Relaxed structures from a DFT study of the aqueous equilibrium [SiF3(OH)2]⁻ + H2O ⇌ [SiF3(OH)3]²⁻ + H⁺

They can include metastable forms and fragments. Learned potentials proposed many of the starting structures.

A dissolved species (3 F, 3 H, 3 O and 1 Si atoms, charge -2, singlet), relaxed in B3LYP-D4 in a continuum of water:
10
pbc="F F F"
Si 0.364 -0.022 0.307
F 0.282 0.229 2.029
F 1.385 -1.399 0.609
F 1.795 0.971 0.284
O -0.572 1.463 -0.004
O 0.525 -0.386 -1.43
O -1.108 -1.016 0.466
H -1.513 1.253 0.06
H 0.133 0.338 -1.934
H -1.291 -1.432 -0.386

A dissolved species (3 F, 1 H, 2 O and 1 Si atoms, charge -2, singlet), relaxed in B3LYP-D4 in a continuum of water:
7
pbc="F F F"
Si 0.251 0.036 0.263
F 0.846 -0.569 -1.318
F 0.986 1.485 -0.158
F -0.508 0.924 1.578
O 1.049 -1.012 1.16
O -1.327 -0.206 -0.336
H -1.296 -0.658 -1.19

A dissolved species (3 F, 3 H, 3 O and 1 Si atoms, charge -2, singlet), relaxed in B3LYP-D4 in a continuum of water:
10
pbc="F F F"
Si 0.268 0.301 -0.018
F 2.002 0.423 0.054
F 0.218 1.077 1.56
F 0.234 1.889 -0.729
O 0.45 -0.476 -1.598
O -1.513 0.308 -0.124
O 0.294 -1.282 0.802
H -0.425 -0.591 -1.99
H -1.848 -0.502 0.283
H 0.321 -1.148 1.759

A dissolved species (3 F, 3 H, 3 O and 1 Si atoms, charge -2, singlet), relaxed in B3LYP-D4 in a continuum of water:
10
pbc="F F F"
Si -0.219 0.199 0.075
F -1.02 1.431 1.009
F -0.641 1.079 -1.371
F 0.269 -0.554 1.59
O 0.504 -1.123 -0.874
O 1.304 1.123 0.088
O -1.754 -0.678 0.072
H 1.413 -0.888 -1.1
H 1.788 0.929 0.901
H -1.643 -1.518 -0.391

A dissolved species with 12 outer waters (3 F, 27 H, 15 O and 1 Si atoms, charge -2, singlet), relaxed in B3LYP-D4 in a continuum of water:
46
pbc="F F F"
Si -0.157 0.002 -0.172
F -0.476 1.704 -0.121
F -0.045 0.097 -1.908
F -0.206 -0.063 1.558
O 0.102 -1.769 -0.225
O 1.579 0.318 -0.114
O -1.91 -0.228 -0.27
H 0.776 -2.004 -0.88
H 1.985 0.138 0.757
H -2.152 -1.127 -0.546
O -4.174 2.935 0.485
H -3.887 2.533 -0.368
H -3.327 3.152 0.94
O 1.996 0.413 -3.653
H 1.201 0.298 -3.086
H 1.664 0.457 -4.561
O 3.109 -0.615 2.139
H 3.836 -0.839 1.516
H 2.533 -1.414 2.148
O 3.011 -1.364 -1.605
H 2.958 -0.969 -2.495
H 2.469 -0.733 -1.05
O -1.682 3.253 1.745
H -1.79 2.589 2.462
H -1.198 2.746 1.057
O -3.873 0.302 1.552
H -4.15 1.198 1.264
H -3.14 0.082 0.92
O 1.292 -2.734 2.004
H 0.82 -2.392 1.196
H 1.689 -3.573 1.726
O -1.925 0.966 3.406
H -1.213 0.583 2.851
H -2.732 0.716 2.896
O 5.07 -1.167 0.178
H 4.424 -1.278 -0.563
H 5.487 -2.035 0.282
O 2.728 2.3 -1.56
H 2.3 1.636 -0.96
H 2.62 1.886 -2.436
O -2.085 -3.207 -0.78
H -1.216 -2.784 -0.543
H -2.428 -3.557 0.055
O -3.226 1.577 -1.769
H -3.935 1.09 -2.215
H -2.722 0.884 -1.256
